Relaxed point defects in PSbGa2 (I-42d)

Each is one defect in a periodic cell, named by the atoms that it adds and removes. Nearby atoms may have rearranged, and its site needn't be the most stable one. Unless it was free, the lattice is the bulk crystal's, which may come from another functional.

One P vacancy (Ga24P11Sb12, charge -3), loosely relaxed in r2SCAN+rVV10:
47
Lattice="2.8867 -8.6602 -5.7252 2.8867 8.6602 -5.7252 8.6602 -2.8867 5.7252" pbc="T T T"
P 5.723 -2.766 -8.661
Ga 4.379 -4.117 -7.205
Ga 7.241 -1.68 -7.196
Ga 4.305 1.697 -7.172
Sb 5.773 -0.002 -5.757
Sb 5.702 -5.847 -5.666
P 2.906 -2.918 -5.723
P 8.675 -2.885 -5.717
P 8.652 2.865 -5.748
Ga 3.85 -7.696 -4.553
Ga 13.379 -3.825 -4.519
Ga 7.439 -4.378 -4.327
Ga 4.126 -1.447 -4.306
Ga 9.891 -1.396 -4.273
Ga 7.386 1.471 -4.294
Ga 4.086 4.434 -4.319
Sb 5.796 -8.662 -2.898
P 2.925 -5.874 -2.926
Sb 5.791 -2.902 -2.868
P 2.912 0.02 -2.901
P 8.642 0.06 -2.853
Sb 5.741 2.948 -2.872
P 8.687 5.729 -2.866
P 8.672 -5.803 -2.839
Sb 11.506 -2.88 -2.84
Ga 4.266 -4.561 -1.471
Ga 7.257 -7.087 -1.416
Ga 10.105 -4.552 -1.397
Ga 7.224 -1.219 -1.427
Ga 4.319 1.262 -1.433
Ga 10.086 1.327 -1.413
Ga 7.254 4.518 -1.407
Ga 1.214 -0.73 -1.322
Sb 2.776 -2.744 -0.103
Sb 8.802 -8.827 -0.037
Sb 8.654 -2.885 0.024
P 5.776 0 0.005
P 11.531 0.049 -0.006
Sb 8.716 2.947 0.143
Ga 6.985 -4.387 1.444
Ga 4.549 -1.493 1.43
Ga 10.317 -7.264 1.454
Ga 10.323 -1.385 1.454
Ga 7.044 1.386 1.483
Sb 8.731 -5.709 2.903
Sb 8.617 -0.123 3.012
Ga 7.528 -2.315 4.559

One P vacancy (Ga24P11Sb12, charge +1), loosely relaxed in r2SCAN+rVV10:
47
Lattice="2.8867 -8.6602 -5.7252 2.8867 8.6602 -5.7252 8.6602 -2.8867 5.7252" pbc="T T T"
P 5.787 -2.837 -8.615
Sb 8.659 -0.059 -8.568
P 5.721 2.88 -8.582
Ga 4.312 -4.084 -7.204
Ga 7.206 -1.688 -7.115
Ga 4.311 1.668 -7.117
Sb 5.668 -5.841 -5.738
P 8.648 -2.925 -5.708
Sb 5.761 -0.003 -5.704
P 2.894 2.915 -5.708
P 8.64 2.873 -5.73
Ga 3.993 -7.347 -4.265
Ga 7.377 -4.363 -4.298
Ga 13.355 -4.092 -4.335
Ga 4.083 -1.458 -4.292
Ga 9.879 -1.445 -4.293
Ga 7.419 1.447 -4.28
Ga 4.137 4.359 -4.284
P 8.643 -5.79 -2.879
Sb 5.76 -2.878 -2.87
Sb 11.541 -2.854 -2.852
P 2.868 0.013 -2.862
P 8.667 0.018 -2.868
Sb 11.524 2.863 -2.899
Sb 5.776 2.897 -2.842
P 8.712 5.752 -2.819
Ga 10.087 -4.56 -1.451
Ga 4.324 -4.55 -1.466
Ga 1.297 -1.135 -1.478
Ga 7.222 -7.022 -1.443
Ga 7.227 -1.224 -1.448
Ga 4.315 1.233 -1.426
Ga 10.104 1.232 -1.42
Ga 7.233 4.535 -1.409
Sb 8.744 -8.777 -0.047
P 11.531 -5.77 -0.024
Sb 8.67 -2.876 -0.022
Sb 2.839 -2.803 -0.016
P 5.798 0.019 -0.015
Sb 8.759 2.951 0.044
Ga 10.322 -7.245 1.39
Ga 6.992 -4.334 1.407
Ga 4.595 -1.436 1.437
Ga 10.339 -1.433 1.415
Ga 7.016 1.448 1.447
Sb 8.677 -0.037 2.876
Ga 7.487 -1.906 4.382

One P vacancy (Ga24P11Sb12, charge -1), loosely relaxed in r2SCAN+rVV10:
47
Lattice="2.8867 -8.6602 -5.7252 2.8867 8.6602 -5.7252 8.6602 -2.8867 5.7252" pbc="T T T"
P 5.753 2.837 -8.568
P 5.794 -2.847 -8.518
Sb 8.696 -0.069 -8.542
Ga 4.344 -4.148 -7.145
Ga 7.27 -1.713 -7.075
Ga 4.305 1.706 -7.092
Sb 11.712 -0.253 -5.809
P 8.632 2.843 -5.771
Sb 5.77 -0.007 -5.709
P 2.909 2.975 -5.704
Sb 5.552 -5.986 -5.646
P 8.658 -2.97 -5.647
Ga 7.328 -4.443 -4.287
Ga 4.08 -1.462 -4.307
Ga 9.912 -1.46 -4.26
Ga 7.41 1.452 -4.27
Ga 4.149 4.445 -4.276
Ga 3.765 -7.658 -4.171
Ga 13.545 -3.904 -4.152
P 8.654 -5.805 -2.854
Sb 5.752 -2.887 -2.866
P 2.851 0.02 -2.922
P 8.682 0.037 -2.855
Sb 11.527 -2.864 -2.759
Sb 5.775 2.937 -2.836
Ga 1.061 -0.931 -1.598
Ga 7.227 -1.216 -1.457
Ga 4.27 1.253 -1.451
Ga 7.277 -7.106 -1.417
Ga 10.078 -4.565 -1.403
Ga 4.269 -4.523 -1.44
Ga 10.113 1.307 -1.412
Ga 7.28 4.569 -1.409
Sb 2.737 -2.678 -0.11
P 5.81 0.077 -0.05
P 11.533 -5.816 -0.007
Sb 8.647 -2.876 -0.004
Sb 8.886 3.106 0.087
Ga 10.327 -7.323 1.386
Ga 6.96 -4.382 1.376
Ga 4.57 -1.413 1.362
Ga 10.343 -1.38 1.383
Ga 7.091 1.533 1.392
Sb 8.658 -5.826 2.749
P 5.792 -2.896 2.791
Sb 8.673 0.014 2.826
Ga 7.606 -2.03 4.18

One P vacancy (Ga24P11Sb12, charge -2, atomic moments summing to 0.6 μB), loosely relaxed in r2SCAN+rVV10:
47
Lattice="2.8867 -8.6602 -5.7252 2.8867 8.6602 -5.7252 8.6602 -2.8867 5.7252" pbc="T T T"
P 5.755 -2.809 -8.581
Sb 8.674 -0.021 -8.583
P 5.781 2.834 -8.585
Ga 4.367 -4.135 -7.168
Ga 7.259 -1.698 -7.136
Ga 4.297 1.696 -7.135
P 8.637 2.861 -5.751
P 2.892 -2.922 -5.727
P 8.671 -2.92 -5.68
Sb 5.772 -0.002 -5.735
P 2.888 2.949 -5.717
Sb 5.636 -5.911 -5.646
Ga 13.522 -3.864 -4.371
Ga 3.786 -7.606 -4.347
Ga 7.392 -4.411 -4.312
Ga 4.103 -1.451 -4.309
Ga 9.913 -1.432 -4.265
Ga 7.394 1.461 -4.279
Ga 4.108 4.429 -4.282
Sb 5.771 -2.896 -2.874
P 2.865 0.012 -2.906
P 8.661 0.041 -2.857
P 8.661 -5.806 -2.843
Sb 11.539 -2.886 -2.821
Sb 5.756 2.935 -2.843
Ga 1.109 -0.9 -1.503
Ga 7.263 -7.096 -1.415
Ga 10.103 -4.558 -1.411
Ga 4.27 -4.525 -1.443
Ga 7.223 -1.225 -1.448
Ga 4.282 1.247 -1.435
Ga 10.081 1.306 -1.4
Ga 7.268 4.541 -1.4
Sb 8.83 -8.878 -0.059
Sb 2.744 -2.71 -0.083
Sb 8.655 -2.882 0.002
P 5.784 0.024 -0.026
Sb 8.795 3.026 0.125
Ga 10.332 -7.291 1.418
Ga 6.969 -4.372 1.407
Ga 4.556 -1.448 1.411
Ga 10.328 -1.385 1.416
Ga 7.05 1.461 1.422
Sb 8.669 -5.796 2.809
P 5.805 -2.908 2.842
Sb 8.644 -0.044 2.905
Ga 7.623 -2.137 4.35

One P vacancy (Ga24P11Sb12, charge -4, atomic moments summing to 0.6 μB), loosely relaxed in r2SCAN+rVV10:
47
Lattice="2.8867 -8.6602 -5.7252 2.8867 8.6602 -5.7252 8.6602 -2.8867 5.7252" pbc="T T T"
P 5.737 -2.834 -8.628
Ga 4.401 -4.154 -7.167
Ga 7.253 -1.683 -7.216
Ga 4.299 1.687 -7.195
Sb 5.782 -0.002 -5.771
P 2.919 -2.912 -5.72
P 8.698 -2.867 -5.731
P 8.634 2.891 -5.738
Sb 5.724 -5.857 -5.625
Ga 3.737 -7.637 -4.641
Ga 13.51 -3.93 -4.59
Ga 7.464 -4.364 -4.345
Ga 4.129 -1.429 -4.3
Ga 9.929 -1.396 -4.283
Ga 7.401 1.455 -4.296
Ga 4.106 4.394 -4.31
Sb 5.734 -8.624 -2.949
P 2.91 -5.847 -2.923
Sb 5.791 -2.909 -2.876
Sb 11.566 -2.916 -2.904
P 2.889 -0.009 -2.869
P 8.65 0.029 -2.854
Sb 5.759 2.918 -2.858
P 8.669 -5.79 -2.844
Ga 4.247 -4.55 -1.458
Ga 7.202 -7.051 -1.435
Ga 10.138 -4.545 -1.424
Ga 7.22 -1.236 -1.423
Ga 4.308 1.243 -1.422
Ga 10.077 1.306 -1.404
Ga 7.277 4.535 -1.425
Ga 1.16 -0.774 -1.23
Sb 8.746 -8.735 -0.065
Sb 2.792 -2.78 -0.095
Sb 8.672 -2.894 0.019
P 5.762 -0.026 0.01
P 11.527 0.019 0.001
Sb 8.704 2.94 0.132
Ga 10.293 -7.235 1.459
Ga 6.981 -4.364 1.457
Ga 4.522 -1.505 1.451
Ga 10.319 -1.401 1.48
Ga 7.029 1.393 1.463
Sb 8.707 -5.706 2.923
P 5.83 -2.882 2.879
Sb 8.611 -0.092 3
Ga 7.556 -2.184 4.646

One Sb vacancy (Ga24P12Sb11, charge +3), relaxed in r2SCAN+rVV10:
47
Lattice="2.8867 -8.6602 -5.7252 2.8867 8.6602 -5.7252 8.6602 -2.8867 5.7252" pbc="T T T"
P 5.773 -2.909 -8.593
Ga 7.485 -1.911 -7.367
Ga 4.077 1.903 -7.393
Ga 4.353 -4.155 -7.162
Sb 5.767 -5.797 -5.731
P 8.689 -2.931 -5.676
Ga 4.078 -7.218 -4.316
Ga 7.425 -4.391 -4.303
Ga 13.255 -4.329 -4.325
Ga 9.934 -1.428 -4.309
Ga 4.136 4.343 -4.332
Ga 3.866 -1.702 -4.086
Ga 7.702 1.711 -4.074
P 8.665 -5.784 -2.874
P 2.899 -5.748 -2.877
Sb 11.569 -2.951 -2.86
Sb 5.828 -2.87 -2.884
P 2.875 0.009 -2.873
P 8.68 -0.029 -2.861
Sb 5.721 2.854 -2.862
P 8.647 5.78 -2.862
Sb 5.746 -8.603 -2.841
Ga 10.107 -10.325 -1.449
Ga 7.255 -6.994 -1.426
Ga 4.307 -4.499 -1.428
Ga 10.05 -4.544 -1.428
Ga 1.422 -1.228 -1.429
Ga 7.195 -1.189 -1.407
Ga 4.32 1.182 -1.398
Ga 10.108 1.253 -1.433
Ga 7.248 4.516 -1.446
P 11.54 -5.787 -0.074
P 5.797 -5.735 -0.06
Sb 8.672 -8.663 -0.03
Sb 2.885 -2.859 -0.005
Sb 8.643 -2.878 -0.026
P 5.761 0.001 0.026
P 11.524 -0.005 0.035
Sb 8.666 2.878 0.021
Ga 10.298 -7.202 1.408
Ga 6.998 -4.293 1.434
Ga 10.278 -1.468 1.426
Ga 7.005 1.433 1.44
Ga 4.534 -1.443 1.451
Sb 8.656 -5.759 2.845
Sb 8.664 -0.006 2.858
P 8.657 -2.878 5.703

One Sb vacancy (Ga24P12Sb11, charge -3), loosely relaxed in r2SCAN+rVV10:
47
Lattice="2.8867 -8.6602 -5.7252 2.8867 8.6602 -5.7252 8.6602 -2.8867 5.7252" pbc="T T T"
P 5.75 2.777 -8.451
P 5.836 -2.787 -8.437
Sb 8.553 -0.069 -8.435
Ga 4.322 -4.126 -7.183
Ga 6.902 -1.355 -6.516
Ga 4.623 1.357 -6.489
Sb 5.78 -5.799 -5.732
P 2.917 -2.907 -5.731
P 8.679 -2.887 -5.675
Sb 11.527 -0.005 -5.682
P 2.887 2.912 -5.694
Ga 4.459 -1.117 -4.979
Ga 7.078 1.207 -4.936
Ga 7.438 -4.324 -4.279
Ga 4.13 -7.219 -4.226
Ga 13.249 -4.327 -4.228
Ga 9.911 -1.493 -4.177
Ga 4.079 4.369 -4.21
Sb 5.719 -2.748 -3.067
P 2.988 -0.042 -3.033
P 8.543 0.049 -2.995
Sb 5.816 2.797 -2.981
P 8.661 -5.804 -2.879
P 8.658 5.762 -2.866
Sb 11.696 -2.841 -2.698
Ga 4.363 -4.466 -1.555
Ga 7.196 -7.004 -1.453
Ga 10.14 -4.593 -1.464
Ga 1.509 -1.193 -1.507
Ga 7.192 -1.232 -1.506
Ga 4.309 1.216 -1.507
Ga 10.064 1.193 -1.486
Ga 7.17 4.515 -1.46
Ga 10.086 -10.33 -1.391
P 5.756 -5.727 -0.087
Sb 8.665 -2.892 -0.059
Sb 2.879 -2.889 -0.019
P 0.036 -0.005 -0.004
P 5.733 -0.02 -0.015
Sb 8.679 2.902 0.014
Ga 6.993 -4.34 1.387
Ga 10.317 -1.436 1.428
Ga 6.99 1.425 1.396
Ga 10.378 -7.272 1.486
Ga 4.482 -1.432 1.48
Sb 8.671 -5.778 2.841
Sb 8.632 -0.027 2.858

One Sb vacancy (Ga24P12Sb11, charge +1), relaxed in r2SCAN+rVV10:
47
Lattice="2.8867 -8.6602 -5.7252 2.8867 8.6602 -5.7252 8.6602 -2.8867 5.7252" pbc="T T T"
P 5.776 -2.833 -8.533
Sb 8.629 0.004 -8.547
P 5.773 2.815 -8.535
Ga 4.328 -4.123 -7.174
Ga 7.168 -1.578 -7.039
Ga 4.384 1.56 -7.027
Sb 5.769 -5.777 -5.736
P 2.909 -2.888 -5.748
P 8.638 -2.875 -5.686
P 2.889 2.878 -5.709
Ga 4.195 -1.393 -4.42
Ga 4.118 -7.225 -4.296
Ga 7.431 -4.349 -4.29
Ga 13.226 -4.324 -4.31
Ga 9.92 -1.441 -4.282
Ga 7.424 1.495 -4.328
Ga 4.102 4.372 -4.292
P 8.667 -5.781 -2.876
Sb 5.792 -2.841 -2.919
P 2.936 0.01 -2.941
P 8.619 -0.032 -2.899
Sb 5.712 2.866 -2.879
P 8.652 5.768 -2.863
Sb 11.587 -2.904 -2.825
Ga 7.236 -7.005 -1.456
Ga 4.31 -4.511 -1.483
Ga 1.477 -1.228 -1.481
Ga 10.103 1.222 -1.489
Ga 7.198 4.542 -1.464
Ga 10.108 -10.331 -1.429
Ga 10.099 -4.562 -1.443
Ga 7.197 -1.231 -1.416
Ga 4.309 1.202 -1.419
P 5.762 -5.767 -0.075
Sb 8.672 -8.656 -0.009
Sb 2.886 -2.878 -0.016
Sb 8.649 -2.908 -0.015
P 0.029 -0.006 -0.032
P 5.753 -0.005 0.016
Sb 8.66 2.881 -0.01
Ga 6.977 -4.346 1.431
Ga 4.527 -1.46 1.45
Ga 10.297 -1.441 1.427
Ga 7.005 1.436 1.425
Ga 10.335 -7.236 1.464
Sb 8.667 -5.772 2.839
Sb 8.656 -0.01 2.859

One Sb vacancy (Ga24P12Sb11, charge -1), loosely relaxed in r2SCAN+rVV10:
47
Lattice="2.8867 -8.6602 -5.7252 2.8867 8.6602 -5.7252 8.6602 -2.8867 5.7252" pbc="T T T"
P 5.886 -2.705 -8.363
P 5.715 2.691 -8.39
Ga 4.342 -4.049 -7.139
Ga 7.318 -1.236 -6.751
Ga 4.307 1.264 -6.671
P 2.896 -8.659 -5.721
Sb 5.767 -5.764 -5.737
P 2.883 -2.883 -5.689
P 8.699 -2.902 -5.718
Sb 11.532 0.004 -5.705
P 2.873 2.911 -5.614
Ga 4.152 -0.985 -4.762
Ga 7.371 1.007 -4.845
Ga 4.106 -7.21 -4.254
Ga 7.394 -4.277 -4.298
Ga 13.272 -4.345 -4.235
Ga 9.935 -1.497 -4.23
Ga 4.139 4.391 -4.163
Sb 5.687 -2.684 -3.09
Sb 5.835 2.692 -3.055
Sb 5.82 -8.639 -2.874
P 8.648 -5.747 -2.909
P 2.861 0.019 -2.919
P 8.635 -0.018 -2.926
Sb 11.557 2.865 -2.861
Sb 11.595 -2.935 -2.79
Ga 4.327 -4.486 -1.563
Ga 7.243 -6.961 -1.477
Ga 7.185 -1.237 -1.488
Ga 4.303 1.229 -1.475
Ga 10.109 1.185 -1.46
Ga 7.208 4.449 -1.538
Ga 10.079 -10.328 -1.403
Ga 10.087 -4.603 -1.432
Ga 1.452 -1.217 -1.45
P 5.755 -5.76 -0.112
Sb 2.88 -2.896 -0.018
Sb 8.638 -2.893 -0.037
P 5.752 -0.004 -0.023
Sb 8.697 2.877 0.019
Ga 6.994 -4.388 1.39
Ga 4.554 -1.479 1.412
Ga 6.98 1.448 1.404
Ga 10.349 -7.305 1.529
Ga 10.227 -1.398 1.482
P 5.791 -2.917 2.836
Sb 8.611 0.051 2.912

One Sb vacancy (Ga24P12Sb11, charge -2, atomic moments summing to 0.6 μB), loosely relaxed in r2SCAN+rVV10:
47
Lattice="2.8867 -8.6602 -5.7252 2.8867 8.6602 -5.7252 8.6602 -2.8867 5.7252" pbc="T T T"
Sb 8.61 -0.036 -8.494
P 5.839 -2.756 -8.403
P 5.742 2.747 -8.43
Ga 4.32 -4.103 -7.163
Ga 7.05 -1.303 -6.622
Ga 4.537 1.299 -6.562
Sb 5.776 -5.787 -5.738
P 2.892 -2.911 -5.71
P 8.682 -2.887 -5.681
Sb 11.529 -0.006 -5.698
P 2.898 2.906 -5.657
Ga 4.325 -1.079 -4.876
Ga 7.165 1.149 -4.912
Ga 7.419 -4.311 -4.291
Ga 4.124 -7.216 -4.238
Ga 13.25 -4.327 -4.23
Ga 9.919 -1.482 -4.197
Ga 4.103 4.383 -4.185
Sb 5.711 -2.726 -3.072
P 2.943 -0.026 -2.993
P 8.573 0.034 -2.971
Sb 5.817 2.766 -2.995
P 8.658 -5.782 -2.895
Sb 11.656 -2.867 -2.722
Ga 4.352 -4.471 -1.558
Ga 7.218 -6.983 -1.466
Ga 10.12 -4.598 -1.455
Ga 1.49 -1.208 -1.484
Ga 7.19 -1.226 -1.501
Ga 4.306 1.216 -1.493
Ga 10.085 1.188 -1.48
Ga 7.187 4.501 -1.492
Ga 10.087 -10.336 -1.395
P 5.765 -5.732 -0.101
Sb 8.659 -2.888 -0.058
Sb 2.88 -2.893 -0.015
P 0.03 -0.007 0
P 5.739 -0.013 -0.015
Sb 8.685 2.892 0.019
Ga 6.999 -4.354 1.38
Ga 10.29 -1.426 1.441
Ga 6.989 1.429 1.401
Ga 10.354 -7.291 1.5
Ga 4.512 -1.45 1.454
Sb 8.67 -5.784 2.849
P 5.784 -2.905 2.846
Sb 8.627 -0.008 2.878

One Sb vacancy (Ga24P12Sb11, charge -4, atomic moments summing to 0.6 μB), loosely relaxed in r2SCAN+rVV10:
47
Lattice="2.8867 -8.6602 -5.7252 2.8867 8.6602 -5.7252 8.6602 -2.8867 5.7252" pbc="T T T"
P 5.771 -0.005 -11.432
P 5.838 -2.805 -8.471
P 5.744 2.833 -8.512
Sb 8.543 -0.063 -8.441
Ga 4.324 -4.108 -7.19
Ga 6.865 -1.344 -6.528
Ga 4.721 1.359 -6.543
Sb 5.783 -5.793 -5.744
P 2.942 -2.861 -5.739
P 8.679 -2.877 -5.685
Sb 11.527 0.019 -5.683
P 2.922 2.868 -5.695
Sb 5.755 5.767 -5.746
Ga 4.498 -1.036 -4.941
Ga 7.045 1.103 -4.934
Ga 7.438 -4.312 -4.284
Ga 4.123 -7.203 -4.237
Ga 13.214 -4.341 -4.214
Ga 9.918 -1.492 -4.173
Ga 4.071 4.349 -4.217
Sb 5.721 -2.749 -3.058
P 2.96 -0.051 -2.987
P 8.577 0.045 -2.951
Sb 5.833 2.786 -3.009
P 8.666 -5.792 -2.884
Sb 11.55 2.876 -2.865
P 8.64 5.755 -2.864
Sb 11.698 -2.822 -2.689
Ga 4.368 -4.469 -1.559
Ga 7.188 -6.995 -1.46
Ga 10.148 -4.573 -1.463
Ga 1.48 -1.173 -1.475
Ga 7.21 -1.245 -1.496
Ga 10.102 1.135 -1.456
Ga 4.316 1.229 -1.516
Ga 7.156 4.495 -1.453
Ga 10.065 -10.328 -1.388
P 5.724 -5.759 -0.079
Sb 8.656 -2.906 -0.032
P 5.734 -0.021 -0.019
Sb 8.692 2.879 -0.005
Ga 10.397 -7.217 1.446
Ga 6.969 -4.369 1.396
Ga 10.328 -1.447 1.437
Ga 6.991 1.426 1.394
Ga 4.469 -1.426 1.477
Sb 8.632 -0.029 2.862

One Ga vacancy (Ga23P12Sb12, charge -3), relaxed in r2SCAN+rVV10:
47
Lattice="2.8867 -8.6602 -5.7252 2.8867 8.6602 -5.7252 8.6602 -2.8867 5.7252" pbc="T T T"
P 5.785 -2.857 -8.585
Ga 7.324 -1.581 -7.254
Ga 4.372 1.762 -7.192
Ga 4.446 -4.156 -7.079
Sb 5.777 0.007 -5.773
P 3.003 -8.545 -5.675
P 2.898 -2.906 -5.727
P 8.666 -2.875 -5.745
Sb 5.568 -5.934 -5.475
Ga 7.396 -4.39 -4.404
Ga 13.299 -4.256 -4.361
Ga 4.119 -1.432 -4.298
Ga 9.916 -1.445 -4.308
Ga 7.417 1.454 -4.306
Ga 4.116 4.363 -4.295
Sb 5.612 -8.496 -3.109
P 2.984 -5.877 -2.932
P 8.644 -5.774 -2.869
Sb 5.779 -2.917 -2.882
Sb 11.59 -2.876 -2.863
P 8.663 0.002 -2.874
P 2.883 -0.004 -2.842
Sb 5.743 2.873 -2.841
Ga 7.159 -7.1 -1.512
Ga 4.237 -4.568 -1.464
Ga 10.138 -10.414 -1.387
Ga 10.124 -4.561 -1.448
Ga 1.367 -1.203 -1.405
Ga 7.198 -1.226 -1.447
Ga 10.1 1.247 -1.428
Ga 7.222 4.547 -1.44
Ga 4.238 1.299 -1.323
P 5.758 -5.787 -0.051
Sb 8.692 -8.657 -0.024
Sb 8.662 -2.892 -0.005
Sb 2.906 -2.846 0.005
P 5.758 -0.01 0
P 11.529 0.003 0.016
Sb 8.666 2.904 0.031
Ga 6.981 -4.371 1.411
Ga 6.999 1.428 1.444
Ga 10.39 -7.289 1.481
Ga 4.508 -1.386 1.529
Ga 10.305 -1.434 1.471
Sb 8.683 -5.792 2.821
P 5.782 -2.906 2.837
Sb 8.655 0.008 2.922

One Ga vacancy (Ga23P12Sb12, charge -2, atomic moments summing to 0.5 μB), relaxed in r2SCAN+rVV10:
47
Lattice="2.8867 -8.6602 -5.7252 2.8867 8.6602 -5.7252 8.6602 -2.8867 5.7252" pbc="T T T"
P 5.754 -2.893 -8.568
Ga 7.238 -1.553 -7.267
Ga 4.347 1.761 -7.178
Ga 4.402 -4.196 -7.06
P 8.652 -2.84 -5.783
Sb 5.756 0.022 -5.753
P 3.008 -8.564 -5.657
P 2.905 -2.921 -5.709
Sb 5.617 -6.006 -5.447
Ga 7.393 -4.369 -4.414
Ga 13.273 -4.275 -4.361
Ga 4.118 -1.443 -4.281
Ga 9.905 -1.446 -4.311
Ga 7.424 1.454 -4.304
Ga 4.109 4.359 -4.293
Sb 5.685 -8.456 -3.078
P 2.976 -5.902 -2.907
P 8.67 -5.745 -2.878
Sb 5.779 -2.923 -2.875
Sb 11.59 -2.876 -2.868
P 8.665 0.001 -2.878
Sb 5.747 2.878 -2.852
P 2.886 -0.008 -2.842
Ga 7.196 -7.016 -1.487
Ga 4.24 -4.573 -1.462
Ga 7.222 -1.243 -1.456
Ga 7.207 4.558 -1.45
Ga 10.143 -10.415 -1.382
Ga 10.144 -4.557 -1.441
Ga 1.366 -1.204 -1.415
Ga 10.094 1.251 -1.431
Ga 4.269 1.278 -1.348
Sb 8.683 -8.671 -0.032
P 5.758 -5.767 -0.034
Sb 2.889 -2.853 -0.007
Sb 8.676 -2.898 0.001
P 5.792 -0.011 -0.017
P 11.518 0.013 0.018
Sb 8.649 2.908 0.018
Ga 6.984 -4.347 1.418
Ga 7.003 1.437 1.442
Ga 10.388 -7.304 1.474
Ga 4.521 -1.389 1.453
Ga 10.316 -1.436 1.467
Sb 8.678 -5.794 2.821
P 5.765 -2.881 2.845
Sb 8.652 -0.009 2.916

One interstitial P atom (Ga24P13Sb12, charge +1), loosely relaxed in r2SCAN+rVV10:
49
Lattice="2.8867 -8.6602 -5.7252 2.8867 8.6602 -5.7252 8.6602 -2.8867 5.7252" pbc="T T T"
P 5.787 0.03 -11.365
P 5.804 -2.845 -8.485
Sb 8.68 0.025 -8.538
Ga 4.194 1.819 -7.166
Ga 4.382 -4.107 -7.086
Ga 7.249 -1.63 -7.099
P 8.682 -2.996 -5.789
Sb 5.623 0.039 -5.838
Sb 5.805 -5.775 -5.655
P 2.946 -2.86 -5.713
Sb 5.82 5.751 -5.617
P 2.958 2.901 -5.377
Ga 7.273 1.492 -4.506
Ga 9.873 -1.523 -4.448
Ga 4.122 -7.18 -4.219
Ga 7.455 -4.316 -4.244
Ga 4.151 -1.438 -4.239
Ga 9.862 -7.193 -4.12
Ga 13.289 -4.199 -4.103
Ga 4.224 4.389 -4.069
P 8.442 -0.113 -3.252
P 2.87 -5.711 -2.836
P 8.641 -5.726 -2.766
Sb 5.837 -2.833 -2.827
Sb 11.471 -2.797 -2.825
Sb 5.813 2.784 -2.788
P 2.932 -0.119 -2.691
Ga 10.042 1.176 -2.264
Ga 7.286 4.461 -1.475
Ga 10.118 -10.319 -1.355
Ga 7.201 -6.964 -1.381
Ga 4.341 -4.478 -1.446
Ga 10.125 -4.528 -1.366
Ga 7.314 -1.141 -1.397
Ga 4.35 1.181 -1.307
Ga 1.446 -1.278 -1.25
P 9.586 0.673 -0.108
Sb 8.669 -8.631 0.007
P 5.757 -5.712 -0.012
Sb 8.728 -2.826 0.037
P 5.851 0.021 0.086
Sb 8.69 3.007 0.284
Ga 10.382 -7.196 1.385
Ga 6.997 -4.247 1.387
Ga 4.592 -1.416 1.497
Ga 10.376 -1.554 1.687
Sb 8.758 -5.653 2.757
P 5.815 -2.883 2.905
Sb 8.688 0.002 2.98

One interstitial P atom (Ga24P13Sb12, charge -1), loosely relaxed in r2SCAN+rVV10:
49
Lattice="2.8867 -8.6602 -5.7252 2.8867 8.6602 -5.7252 8.6602 -2.8867 5.7252" pbc="T T T"
Sb 8.788 -0.049 -8.494
P 5.827 -2.971 -8.427
Ga 4.345 -4.203 -7.069
Ga 7.308 -1.691 -7.1
Ga 4.369 1.71 -7.12
Sb 5.845 0.014 -5.756
Sb 5.756 -5.883 -5.656
P 2.901 -2.926 -5.71
P 2.933 2.953 -5.728
P 8.681 -2.909 -5.632
P 13.872 -2.461 -4.831
Ga 4.204 -1.46 -4.364
Ga 7.456 1.461 -4.271
Ga 4.13 4.4 -4.285
Ga 7.417 -4.375 -4.247
Ga 9.969 -1.452 -4.247
Ga 4.207 -7.242 -4.015
Ga 13.088 -4.35 -3.792
P 3.022 0.054 -3.012
P 8.73 0.045 -2.859
Sb 5.812 2.955 -2.859
P 8.665 -5.805 -2.838
P 2.95 -5.7 -2.757
Sb 5.794 -2.881 -2.837
Sb 11.37 -2.872 -2.545
Ga 1.565 -1.3 -1.828
Ga 7.272 -1.201 -1.456
Ga 4.365 1.267 -1.473
Ga 10.174 1.322 -1.436
Ga 7.232 4.63 -1.406
Ga 7.331 -7.061 -1.321
Ga 9.963 -4.609 -1.258
Ga 4.329 -4.468 -1.331
P 11.132 5.173 -0.97
Sb 8.821 -8.869 -0.097
Sb 2.793 -2.779 -0.088
P 5.828 0.067 -0.06
P 5.78 -5.799 -0.036
Sb 8.801 3.07 0.016
Sb 8.588 -2.872 0.101
Ga 10.393 -7.385 1.343
Ga 4.472 -1.352 1.26
Ga 7.064 1.586 1.322
Ga 6.91 -4.366 1.446
Ga 10.371 -1.399 1.374
Sb 8.702 -5.9 2.624
P 5.556 -2.88 2.643
Sb 8.716 0.101 2.729
Ga 7.198 -1.698 3.786

One interstitial P atom (Ga24P13Sb12, charge -3), loosely relaxed in r2SCAN+rVV10:
49
Lattice="2.8867 -8.6602 -5.7252 2.8867 8.6602 -5.7252 8.6602 -2.8867 5.7252" pbc="T T T"
P 5.879 -2.548 -8.327
Ga 4.459 1.258 -7.418
Ga 4.404 -3.958 -7.199
Ga 7.306 -1.504 -6.915
P 3.308 2.458 -5.881
Sb 5.814 -5.712 -5.792
P 2.914 -2.878 -5.714
P 8.618 2.883 -5.663
P 8.691 -2.786 -5.607
Sb 5.867 0.075 -5.56
Sb 5.597 5.658 -5.596
Ga 13.466 -4.402 -4.423
Ga 4.207 -7.189 -4.346
Ga 7.418 -4.288 -4.259
Ga 4.148 -1.429 -4.265
Ga 9.938 -1.39 -4.203
Ga 3.673 4.299 -4.191
Ga 7.458 1.544 -4.057
Sb 11.561 -3.145 -3.147
P 2.926 -5.837 -2.909
P 2.92 0.009 -2.856
Sb 5.672 3.068 -2.916
Sb 5.796 -8.65 -2.838
P 8.58 -5.752 -2.803
Sb 5.754 -2.879 -2.775
P 8.794 0.055 -2.733
Ga 10.26 -10.15 -1.577
Ga 4.384 1.274 -1.47
Ga 7.179 -6.974 -1.37
Ga 10.119 -4.55 -1.44
Ga 1.519 -1.239 -1.422
Ga 7.252 -1.178 -1.368
Ga 10.557 0.974 -1.35
Ga 7.117 4.789 -1.436
Ga 4.232 -4.562 -1.342
Sb 7.943 2.564 -0.602
P 0.073 0.079 -0.093
Sb 8.7 -8.66 -0.025
Sb 8.685 -2.881 0.041
P 5.654 -0.074 0.01
P 10.133 2.121 0.624
Ga 10.472 -1.44 1.343
Ga 10.359 -7.222 1.419
Ga 4.454 -1.53 1.4
Ga 6.774 1.475 1.404
Ga 7.001 -4.339 1.466
Sb 8.816 0.21 2.613
Sb 8.715 -5.789 2.86
P 5.807 -2.813 2.863
